Relaxed surfaces of Cu2MgSnS4 (I-42m)

Miller indices refer to the conventional cell with roughly a = 5.5 Å, c = 10.7 Å. A slab's termination, or an adsorbate's site, needn't be the most stable one. Unless it was free, the lattice is the bulk crystal's, which may come from another functional.

A (001) slab (6 Cu, 3 Mg, 12 S and 3 Sn atoms), relaxed in r2SCAN+rVV10:
24
Lattice="5.5026 0 0 0 5.5026 0 0 0 30.463" pbc="T T F"
Cu 0 2.751 8.206
S 3.991 1.273 8.341
S 1.512 4.229 8.341
Mg 0 0 9.829
Sn 2.751 2.751 9.834
S 1.386 1.388 11.317
S 4.116 4.115 11.317
Cu 2.751 0 12.54
Cu 0 2.751 12.535
S 4.135 1.369 13.765
S 1.367 4.134 13.765
Sn 0 0 15.231
Mg 2.751 2.751 15.231
S 1.367 1.369 16.698
S 4.135 4.134 16.698
Cu 2.751 0 17.923
Cu 0 2.751 17.928
S 4.116 1.388 19.146
S 1.386 4.115 19.146
Mg 0 0 20.634
Sn 2.751 2.751 20.629
S 1.512 1.273 22.122
S 3.991 4.229 22.122
Cu 0 2.751 22.257

A (112) slab (8 Cu, 4 Mg, 16 S and 4 Sn atoms), relaxed in r2SCAN+rVV10 with the first 16 atoms held:
32
Lattice="6.6404 0 0 0 7.7819 0 0 0 24.638" pbc="T T F"
S 0.893 1.956 10.313
S 0.893 5.826 10.313
S 4.414 0 10.446
S 4.403 3.891 10.463
Mg 2.081 0 11.172
Cu 5.401 1.945 11.172
Sn 2.081 3.891 11.172
Cu 5.401 5.836 11.172
S 5.253 1.935 13.466
S 5.253 5.846 13.466
S 2.123 0 13.616
S 2.134 3.891 13.599
Sn 6.441 0 14.325
Cu 3.121 1.945 14.325
Mg 6.441 3.891 14.325
Cu 3.121 5.836 14.325
S 3.212 1.923 7.188
S 3.212 5.858 7.188
S 0.091 0 7.303
S 0.147 3.891 7.338
Mg 4.448 3.891 7.937
Sn 4.405 0 7.967
Cu 1.029 1.963 7.964
Cu 1.029 5.819 7.964
S 2.951 2.083 16.635
S 2.951 5.699 16.635
Mg 3.985 0 16.787
S 6.405 0 16.797
S 6.272 3.891 16.777
Cu 0.757 2.005 16.861
Cu 0.757 5.777 16.861
Sn 4.056 3.891 18.059

A (323) slab (16 Cu, 8 Mg, 32 S and 8 Sn atoms), relaxed in r2SCAN+rVV10 with the first 24 atoms held:
64
Lattice="10.23 0 0 -4.1809 11.341 0 0 0 25.3411" pbc="T T F"
S 6.076 10.631 10.689
Cu 5.244 8.491 10.808
S 6.507 0.689 10.938
Mg 1.609 9.704 11.159
S 2.995 1.712 11.373
Cu -2.026 10.917 11.51
S -0.779 3.103 11.637
Sn 8.75 0.789 11.862
S 5.947 4.142 12.093
Cu 5.115 2.002 12.213
S 2.196 5.542 12.343
Mg 1.48 3.215 12.564
S -1.316 6.564 12.777
Cu 8.075 4.428 12.915
S 5.141 7.955 13.041
Sn 4.44 5.641 13.266
S 1.637 8.994 13.498
Cu 0.805 6.855 13.617
S -2.114 10.394 13.747
Mg -2.83 8.068 13.968
S 8.785 0.075 14.182
Cu 3.764 9.281 14.319
S 5.011 1.466 14.446
Sn 0.129 10.494 14.67
S -2.853 10.111 6.872
S 3.676 11.12 7.515
Sn 4.118 8.747 7.744
S 4.342 0.776 7.912
S 0.725 2.458 8.105
Cu 6.805 8.517 8.132
Mg 10.148 0.199 8.243
Cu -1.239 10.341 8.307
S 7.466 3.153 8.502
Cu 6.459 1.176 8.676
S 3.698 4.688 8.807
Sn 2.943 2.413 8.996
S 0.207 5.716 9.204
Cu -0.792 3.672 9.36
Mg 5.956 4.603 9.646
S 6.667 7.021 9.689
S 3.111 8.155 9.991
Cu 2.299 6.006 10.058
S -0.659 9.522 10.295
Sn -1.23 7.145 10.431
Cu 0.69 0.42 15.047
S 1.553 2.571 14.965
S 8.096 3.829 15.147
Mg 7.231 1.579 15.516
S 4.442 4.978 15.625
Cu 3.651 2.7 15.833
Cu 6.675 5.381 15.843
S 0.66 6.217 15.84
Mg 2.921 6.807 16.19
S 7.241 7.475 16.332
Cu -0.809 7.734 16.471
Sn -0.005 3.826 16.595
S 3.683 9.009 16.636
S -0.029 9.783 17.001
Cu 2.144 10.485 17.223
S 0.416 0.054 17.288
Mg 2.749 0.435 17.422
S 6.362 1.235 17.833
S 4.411 2.137 17.908
Sn 5.915 9.034 17.984

A (110) slab (6 Cu, 3 Mg, 12 S and 3 Sn atoms), relaxed in r2SCAN+rVV10 with the first 8 atoms held:
24
Lattice="6.6404 0 0 -2.0806 6.306 0 0 0 24.0574" pbc="T T F"
Sn 0 0 11.051
S -0.054 2.427 11.051
Mg 2.28 3.153 11.051
S 2.238 5.597 11.051
Cu 3.32 0 12.996
S 3.468 2.294 13.006
Cu -1.04 3.153 12.996
S -0.893 5.447 12.986
Sn 2.346 3.105 6.864
S -0.088 2.577 7.101
S 2.085 5.582 7.101
Mg 6.265 0.271 7.531
Cu 3.34 0.043 9.076
S 3.433 2.319 9.069
Cu 5.566 3.121 9.076
S -0.916 5.464 9.094
S 0 2.375 14.888
S 2.304 5.562 14.888
Sn 2.321 3.123 15.002
Mg -1.958 6.217 15.114
Cu 3.023 0.179 16.401
Cu 5.337 3.379 16.401
S 3.493 2.276 16.915
S -0.804 5.383 17.026

A (111) slab (12 Cu, 6 Mg, 24 S and 6 Sn atoms), relaxed in r2SCAN+rVV10 with the first 20 atoms held:
48
Lattice="7.7819 0 0 -3.8909 11.4438 0 0 0 24.8084" pbc="T T F"
Sn 0 5.06 10.33
Mg 3.891 5.06 10.33
S 0 0.714 10.838
S 3.891 0.721 10.819
Cu 1.945 1.869 11.245
Cu 5.836 1.869 11.245
S -1.956 8.742 11.661
S 1.956 8.742 11.661
Mg 0 10.121 12.16
Sn 3.891 10.121 12.16
S 0 5.781 12.649
S 3.891 5.774 12.668
Cu -1.945 6.929 13.075
Cu 1.945 6.929 13.075
S 1.956 2.359 13.491
S 5.826 2.359 13.491
Mg 0 3.737 13.989
Sn 3.891 3.737 13.989
S 0 10.835 14.497
S 3.891 10.841 14.478
S 3.891 1.993 7.217
S 0 2.106 7.166
Cu 1.923 2.621 7.925
Cu 5.859 2.621 7.925
S -1.933 10.021 8.047
S 1.933 10.021 8.047
Mg -3.891 11.442 8.397
Sn 0 11.35 8.481
S 0 7.042 8.987
S 3.891 7.053 9.034
Cu -1.977 8.129 9.397
Cu 1.977 8.129 9.397
S 1.946 3.658 9.886
S 5.836 3.658 9.886
Cu 1.97 0.547 14.947
Cu 5.811 0.547 14.947
S -1.83 7.455 15.331
S 1.83 7.455 15.331
Mg 3.891 8.594 15.355
Cu 1.898 5.382 16.131
Cu 5.884 5.382 16.131
Sn 0 9.014 16.338
S 0 4.274 16.371
S 3.891 4.325 16.376
Mg 3.891 1.913 16.999
S 1.832 0.789 17.199
S 5.95 0.789 17.199
Sn 0 2.274 18.051

A (215) slab (14 Cu, 7 Mg, 28 S and 7 Sn atoms), relaxed in r2SCAN+rVV10 with the first 21 atoms held:
56
Lattice="10.23 0 0 -2.8304 9.8306 0 0 0 25.5471" pbc="T T F"
Cu 0.675 8.732 10.692
S 5.089 4.644 10.979
Mg 2.83 5.57 11.097
S 7.106 1.57 11.206
Cu 4.986 2.407 11.502
S 6.554 8.153 11.801
Sn 4.31 9.076 11.907
S 8.593 5.094 12.02
Cu 6.465 5.914 12.312
S 0.649 1.825 12.599
Mg 8.621 2.751 12.717
S -0.164 8.582 12.826
Cu -2.285 9.42 13.122
S 2.114 5.335 13.421
Sn -0.129 6.257 13.527
S 4.154 2.276 13.64
Cu 2.026 3.095 13.932
S 3.609 8.838 14.219
Mg 1.351 9.764 14.337
S 5.626 5.764 14.446
Cu 3.506 6.601 14.742
S 4.438 3.722 7.105
S 6.73 0.44 7.505
S 5.81 7.236 7.919
Mg 4.806 1.567 8.161
Cu 2.714 4.149 8.261
S 8.06 3.955 8.559
Cu 4.069 8.405 8.629
S -0.163 0.924 8.74
Sn 5.887 4.958 8.655
Cu 7.868 1.713 8.942
S -0.618 7.533 9.303
Mg 7.383 8.388 9.419
S 1.181 4.417 9.704
Cu -1.042 5.445 9.793
S 3.571 1.137 10.218
Sn 1.28 2.023 10.252
S 2.796 7.915 10.408
S 7.92 2.4 15.032
Sn 5.715 3.421 15.126
S 7.157 9.289 15.275
Cu 7.848 0.131 15.779
Cu -0.737 3.742 15.765
S -0.809 5.969 15.86
Mg 7.197 6.961 15.932
S 1.225 2.811 16.1
Cu 0.695 7.446 16.568
S 0.49 9.621 16.618
Mg 2.936 4.181 16.933
S 2.679 6.57 16.983
Sn 0.928 0.531 17.289
Cu 4.985 1.035 17.331
S 5.069 3.283 17.445
Sn 4.586 7.95 17.589
S 7.009 0.402 17.927
S 6.485 6.808 18.245

A (323) slab (16 Cu, 8 Mg, 32 S and 8 Sn atoms), relaxed in r2SCAN+rVV10 with the first 24 atoms held:
64
Lattice="10.23 0 0 -4.1809 11.341 0 0 0 25.4283" pbc="T T F"
S 2.196 5.542 10.675
Mg 1.48 3.215 10.895
S -1.316 6.564 11.109
Cu 8.075 4.428 11.247
S 5.141 7.955 11.373
Sn 4.44 5.641 11.598
S 1.637 8.994 11.83
Cu 0.805 6.855 11.949
S -2.114 10.394 12.079
Mg -2.83 8.068 12.3
S 8.785 0.075 12.514
Cu 3.764 9.281 12.651
S 5.011 1.466 12.777
Sn 0.129 10.494 13.002
S 1.507 2.505 13.234
Cu 0.675 0.366 13.353
S 7.987 3.905 13.483
Mg 7.27 1.579 13.704
S 4.475 4.927 13.918
Cu 3.635 2.792 14.055
S 0.701 6.318 14.182
Sn 0 4.005 14.406
S 7.427 7.357 14.638
Cu 6.595 5.218 14.757
S 3.618 4.622 6.969
S 0.187 5.971 7.416
Sn 2.078 2.797 7.5
S 6.712 7.244 7.79
Mg 5.464 5.28 8.274
Cu 2.339 5.998 8.332
S 3.203 8.073 8.297
Cu -0.136 4.115 8.415
S -0.628 9.617 8.597
Sn -1.32 7.337 8.754
S 6.109 10.621 8.917
Cu 5.227 8.527 9.083
S 6.491 0.639 9.238
Mg 1.684 9.595 9.377
S 2.974 1.773 9.649
Cu -2.057 10.974 9.781
Sn 8.709 0.596 10.111
S -0.817 2.983 10.109
S 5.931 4.142 10.392
Cu 5.1 1.964 10.481
S 3.708 8.708 14.869
Mg 2.961 6.383 15.272
S 0.182 9.739 15.359
Cu -0.743 7.541 15.588
Cu 2.352 10.292 15.602
S -3.663 11.134 15.639
Sn 5.921 8.76 15.894
Mg 2.839 0.137 16.029
S 7.272 0.972 16.084
Cu 9.418 1.471 16.33
S 3.65 2.314 16.335
S 0.162 3.446 16.808
S 6.525 4.505 16.948
Cu 2.403 4.03 17.044
Mg -1.487 5.188 17.299
S 3.13 6.008 17.618
Cu 5.314 6.309 17.598
Sn 5.778 2.227 17.778
S -1.362 7.528 17.844
S 6.766 7.928 18.127

A (211) slab (10 Cu, 5 Mg, 20 S and 5 Sn atoms), relaxed in r2SCAN+rVV10 with the first 14 atoms held:
40
Lattice="6.6404 0 0 -0.1993 10.228 0 0 0 26.0324" pbc="T T F"
S 2.027 2.107 11.034
Cu 3.121 8.008 11.358
S 0.989 8.806 11.676
Sn 2.081 4.352 11.958
S 6.399 5.008 12.228
Cu 1.04 0.696 12.558
S 5.548 1.486 12.894
Mg 6.441 7.268 13.157
S 4.107 7.939 13.433
Cu 5.401 3.612 13.757
S 3.268 4.41 14.074
Sn 4.161 10.184 14.357
S 2.038 0.612 14.627
Cu 3.121 6.528 14.957
S 2.08 3.561 7.222
Sn 4.035 2.075 7.366
S 0.959 0.03 7.845
S 6.273 6.543 8.535
Cu 2.788 10.091 8.513
Mg 1.731 5.392 8.644
Cu 1.162 2.143 8.803
S 5.573 2.987 9.169
Sn -0.114 8.731 9.489
S 4.219 9.462 9.994
Cu 5.434 5.08 10.098
S 3.257 5.877 10.464
Mg 4.425 1.582 10.769
S 1.029 7.365 15.174
Mg 2.138 2.864 15.707
S 6.404 3.564 15.821
Cu 0.954 9.392 16.24
S 5.513 0.139 16.517
Sn -0.004 5.816 16.713
Cu 4.871 2.344 16.906
S 4.306 6.49 16.967
Mg 3.8 8.76 17.509
S 3.021 2.988 17.897
Cu 2.687 5.167 17.922
S 1.555 8.76 18.376
S 1.242 6.645 18.736

A (111) slab (12 Cu, 6 Mg, 24 S and 6 Sn atoms), relaxed in r2SCAN+rVV10 with the first 20 atoms held:
48
Lattice="7.7819 0 0 -3.8909 11.4438 0 0 0 24.881" pbc="T T F"
Cu 1.945 1.869 10.403
Cu 5.836 1.869 10.403
S -1.956 8.742 10.819
S 1.956 8.742 10.819
Mg 0 10.121 11.318
Sn 3.891 10.121 11.318
S 0 5.781 11.807
S 3.891 5.774 11.825
Cu -1.945 6.929 12.232
Cu 1.945 6.929 12.232
S 1.956 2.359 12.649
S 5.826 2.359 12.649
Mg 0 3.737 13.147
Sn 3.891 3.737 13.147
S 3.891 10.841 13.636
S 0 10.835 13.655
Cu 1.945 0.546 14.062
Cu 5.836 0.546 14.062
S -1.935 7.419 14.478
S 1.935 7.419 14.478
S -1.841 9.922 7.104
S 1.841 9.922 7.104
Sn 0 11.43 7.578
Mg 3.891 10.778 7.917
S 3.891 7.211 8.017
S 0 7.049 8.107
Cu -1.944 8.111 8.545
Cu 1.944 8.111 8.545
S 1.942 3.698 9.008
S 5.84 3.698 9.008
Sn 0 5.045 9.445
Mg 3.891 5.168 9.362
S 0 0.691 9.955
S 3.891 0.709 9.966
Sn 0 8.796 15.036
Mg 3.891 8.815 15.128
Cu 1.881 5.39 15.347
Cu 5.901 5.39 15.347
S 3.891 4.391 15.539
S 0 4.268 15.554
Mg 3.891 2.044 16.2
S 1.799 1.005 16.321
S 5.983 1.005 16.321
Cu -1.995 10.379 17.147
Cu 1.995 10.379 17.147
S 0 9.459 17.345
Sn 0 2.472 17.412
S 3.891 9.396 17.453

A (102) slab (12 Cu, 6 Mg, 24 S and 6 Sn atoms), relaxed in r2SCAN+rVV10:
48
Lattice="5.5026 0 0 0 15.3927 0 0 0 24.1206" pbc="T T F"
S 1.18 3.87 6.983
S 1.421 11.595 6.992
S 1.448 7.463 7.196
S 1.467 15.249 7.182
Mg 2.46 2.043 7.648
Cu 2.339 5.532 7.799
Cu 2.499 13.341 7.785
Sn 2.249 9.59 7.954
Cu 0.239 3.651 9.007
Cu 0.301 11.353 8.98
Mg 5.482 7.377 9.133
S 4.267 13.158 9.104
Sn 0.068 15.219 9.129
S 4.134 5.384 9.159
S 4.299 9.559 9.236
S 4.257 1.857 9.285
S 1.42 3.539 11.009
Cu 2.824 9.365 11.008
S 1.461 11.254 10.995
Cu 2.83 1.71 11.089
Mg 2.82 13.297 11.092
Sn 2.769 5.543 11.151
S 1.392 7.56 11.178
S 1.416 15.283 11.162
S 4.143 9.284 12.942
S 4.167 1.561 12.959
Mg 0.069 3.547 13.029
Sn 0.017 11.301 12.97
Cu 0.079 15.134 13.032
S 4.212 5.59 13.126
Cu 0.072 7.479 13.113
S 4.172 13.305 13.111
S 1.506 14.987 14.835
S 1.548 7.285 14.884
Sn 2.819 1.625 14.992
S 1.516 3.686 15.016
Mg 2.731 9.467 14.987
S 1.383 11.46 14.962
Cu 3.052 5.49 15.14
Cu 2.99 13.192 15.114
Sn 5 7.254 16.167
Cu 5.25 3.503 16.335
Cu 5.09 11.312 16.321
Mg 5.212 14.801 16.473
S 4.219 1.595 16.939
S 4.2 9.381 16.925
S 4.173 5.249 17.128
S 3.931 12.974 17.137

A (213) slab (12 Cu, 6 Mg, 24 S and 6 Sn atoms), relaxed in r2SCAN+rVV10 with the first 18 atoms held:
48
Lattice="6.6404 0 0 2.2799 12.0912 0 0 0 26.3076" pbc="T T F"
Cu 7.681 8.569 11.031
S 0.893 0.467 11.219
Mg 4.36 10.447 11.538
S 4.403 2.297 11.868
Cu 5.401 0.234 12.045
S 0.893 4.204 12.228
Sn 2.081 2.112 12.553
S 4.414 6.057 12.867
Cu 5.401 3.99 13.06
S 7.533 7.98 13.248
Mg 2.081 5.868 13.567
S 4.403 9.81 13.897
Cu 5.401 7.746 14.074
S 7.533 11.717 14.257
Sn 2.081 9.625 14.582
S 2.134 1.479 14.896
Cu 5.401 11.503 15.089
S 5.253 3.402 15.277
S 5.44 9.953 7.018
S 2.287 11.718 7.563
S 3.043 1.533 8.153
Cu 3.517 10.058 8.243
Sn 6.648 11.686 8.227
S 6.642 3.18 8.758
Cu 0.913 1.181 8.976
Mg 5.853 8.806 8.995
S 3.129 5.089 9.105
Mg 4.396 3.024 9.469
S 6.681 6.792 9.891
Cu 1.079 4.643 9.963
S 3.26 8.78 10.101
Sn 4.33 6.531 10.516
S 6.663 10.643 10.624
Mg 6.424 1.285 15.697
S 2.092 5.148 15.905
Cu 3.186 3.034 16.212
S 5.293 7.08 16.292
Cu 3.076 7.008 16.521
Sn 6.434 4.933 16.757
S 2.177 9.006 16.978
Mg 6.407 8.969 17.196
S 5.38 11.053 17.357
Cu 3.173 10.951 17.565
S 6.495 0.717 18.067
S 3.113 2.633 18.385
Cu 0.926 2.64 18.579
S 6.314 4.385 19.024
Sn 4.113 0.515 19.211

A (305) slab (32 Cu, 16 Mg, 64 S and 16 Sn atoms), relaxed in r2SCAN+rVV10:
128
Lattice="5.5026 0 0 0 42.4188 0 0 0 25.4885" pbc="T T F"
S 4.199 2.356 7.321
S 3.952 40.945 7.529
S 1.534 19.915 7.615
S 2.353 23.858 7.847
Sn 4.752 4.698 7.856
Cu 4.991 0.396 7.99
S 1.561 15.777 7.95
S 4.043 36.869 7.99
Cu 2.62 21.7 8.18
Sn 2.883 10.035 8.301
S 1.349 11.958 8.265
Mg 2.591 17.952 8.33
Sn 0.019 31.251 8.286
Mg 5.075 39.049 8.288
S 4.019 29.203 8.446
S 3.867 33.08 8.4
S 1.488 7.975 8.532
Cu 2.457 13.81 8.646
Cu 4.97 34.941 8.745
S 3.758 25.102 8.882
S 1.39 4.318 9.149
Mg 2.652 2.235 9.153
Mg 0.261 23.675 9.237
Cu 2.62 6.19 9.256
S 1.285 0.226 9.377
S 4.463 21.529 9.52
Cu 5.411 27.958 9.464
Cu 2.846 40.895 9.463
Cu 0.426 19.757 9.556
S 4.278 13.841 9.932
Sn 0.164 15.85 9.901
S 4.438 17.949 9.903
Sn 2.637 37.004 9.929
S 1.386 39.097 9.896
S 1.288 34.973 10.03
Cu 0.109 11.966 10.149
Cu 2.649 33.083 10.293
S 4.182 10.219 10.442
Mg 0.147 8.275 10.529
Mg 2.771 29.433 10.504
S 1.232 31.333 10.534
S 1.482 27.269 10.745
S 4.224 6.246 10.838
Cu 0.014 4.328 10.974
Cu 2.964 25.361 10.951
S 4.052 2.557 11.236
Sn 5.421 0.553 11.355
Sn 2.955 21.791 11.418
S 1.455 23.701 11.426
S 1.622 19.748 11.535
S 4.051 40.958 11.458
Cu 2.997 17.902 11.711
Cu 5.429 39.112 11.69
S 1.57 16.094 11.897
S 4.024 37.29 11.928
S 1.488 12.081 12.01
Mg 2.932 14.056 11.986
Mg 5.401 35.266 12.038
S 4.041 33.232 12.141
Cu 2.829 10.225 12.261
Cu 5.448 31.416 12.405
S 1.436 8.433 12.64
S 4.092 29.571 12.611
Sn 0.031 27.603 12.687
Sn 2.783 6.42 12.802
S 4.187 25.59 12.849
S 1.341 4.452 12.878
Cu 2.697 2.607 13.083
Cu 0.077 23.798 13.228
S 1.29 0.791 13.348
Mg 0.181 19.967 13.502
S 4.24 21.942 13.478
Mg 2.649 41.175 13.45
S 4.321 17.929 13.591
S 1.273 39.152 13.561
Cu 0.245 16.12 13.778
Cu 2.678 37.33 13.799
S 4.374 14.275 13.953
S 1.299 35.483 14.031
S 4.206 10.322 14.062
Sn 0.204 12.232 14.071
Sn 2.67 33.47 14.134
S 1.301 31.465 14.253
Cu 0.212 8.662 14.538
Cu 2.765 29.695 14.515
S 4.233 6.753 14.744
S 1.473 27.777 14.65
S 3.983 2.689 14.955
Mg 0.02 4.589 14.985
S 1.431 23.804 15.047
Mg 2.898 25.748 14.959
Cu 5.4 0.94 15.196
Cu 2.86 22.057 15.34
S 4.04 41.468 15.458
S 1.687 16.073 15.586
Sn 2.915 18.173 15.587
S 1.527 20.182 15.556
S 4.138 37.345 15.592
Sn 5.388 39.438 15.56
Cu 3.177 14.266 15.933
Cu 2.66 6.065 16.024
S 1.712 12.494 15.969
Cu 0.095 35.547 16.025
S 4.037 33.797 16.111
Cu 5.372 27.833 16.233
Mg 3.012 10.347 16.251
S 4.141 29.705 16.34
Mg 5.403 31.787 16.335
S 1.007 8.921 16.606
Cu 2.218 41.501 16.743
Cu 5.209 20.213 16.843
S 1.268 4.819 17.042
S 4.24 26.048 16.957
S 1.115 0.942 17.089
Sn 2.77 2.772 17.202
Mg 5.342 16.071 17.158
S 4.101 22.065 17.224
Sn 0.132 23.988 17.187
Mg 2.323 37.393 17.2
Cu 5.372 12.322 17.308
S 4.312 18.245 17.538
Cu 2.24 33.627 17.498
S 1.292 39.573 17.499
S 5.104 10.164 17.641
Sn 2.001 29.325 17.632
S 4.285 14.108 17.874
S 1.2 35.497 17.959
S 1.448 31.667 18.168
